Relaxed structures: NaRhF6

In NaRhF6, every Na atom was replaced by Li or K. Each began in the structure of NaRhF6, and the atoms and the lattice relaxed within its symmetry.

NaRhF6 (R-3), spin-polarized, relaxed in r2SCAN+D3(BJ)-ATM (our DFT code):
{"group": "R-3", "cell": {"a": 5.08, "c": 14.671}, "sites": [["F", "18f", 0.0098, 0.3032, 0.4258], ["Na", "3a", 0, 0, 0], ["Rh", "3b", 0, 0, 0.5]]}

NaRhF6 (R-3), spin-polarized, relaxed in mBEEF (VASP):
{"group": "R-3", "cell": {"a": 5.142, "c": 14.457}, "sites": [["F", "18f", 0.0048, 0.2969, 0.4251], ["Na", "3a", 0, 0, 0], ["Rh", "3b", 0, 0, 0.5]]}

LiRhF6 (R-3), spin-polarized, relaxed in r2SCAN (our DFT code) (doubtful: two programs disagree under PBEsol):
{"group": "R-3", "cell": {"a": 4.947, "c": 13.484}, "sites": [["F", "18f", 0.0144, 0.3724, 0.2471], ["Li", "3a", 0, 0, 0], ["Rh", "3b", 0, 0, 0.5]]}

LiRhF6 (R-3), spin-polarized, relaxed in PBEsol (our DFT code) (doubtful: two programs disagree under PBEsol):
{"group": "R-3", "cell": {"a": 5.088, "c": 13.45}, "sites": [["F", "18f", 0.0155, 0.6266, 0.2468], ["Li", "3a", 0, 0, 0], ["Rh", "3b", 0, 0, 0.5]]}

LiRhF6 (R-3), spin-polarized, relaxed in r2SCAN+D3(BJ)-ATM (our DFT code):
{"group": "R-3", "cell": {"a": 4.899, "c": 13.454}, "sites": [["F", "18f", 0.0137, 0.6466, 0.2473], ["Li", "3a", 0, 0, 0], ["Rh", "3b", 0, 0, 0.5]]}

KRhF6 (R-3), spin-polarized, relaxed in r2SCAN (our DFT code) (doubtful: two programs disagree under PBEsol):
{"group": "R-3", "cell": {"a": 5.407, "c": 15.426}, "sites": [["F", "18f", 0.0241, 0.5952, 0.096], ["K", "3a", 0, 0, 0], ["Rh", "3b", 0, 0, 0.5]]}

KRhF6 (R-3), spin-polarized, relaxed in PBEsol (our DFT code) (doubtful: two programs disagree under PBEsol):
{"group": "R-3", "cell": {"a": 5.839, "c": 15.633}, "sites": [["F", "18f", 0.0027, 0.2623, 0.5691], ["K", "3a", 0, 0, 0], ["Rh", "3b", 0, 0, 0.5]]}

KRhF6 (R-3), spin-polarized, relaxed in r2SCAN+D3(BJ)-ATM (our DFT code):
{"group": "R-3", "cell": {"a": 5.358, "c": 15.195}, "sites": [["F", "18f", 0.0183, 0.5846, 0.095], ["K", "3a", 0, 0, 0], ["Rh", "3b", 0, 0, 0.5]]}

KRhF6 (R-3), spin-polarized, relaxed in mBEEF (VASP):
{"group": "R-3", "cell": {"a": 5.365, "c": 15.243}, "sites": [["F", "18f", 0.0182, 0.5807, 0.0954], ["K", "3a", 0, 0, 0], ["Rh", "3b", 0, 0, 0.5]]}
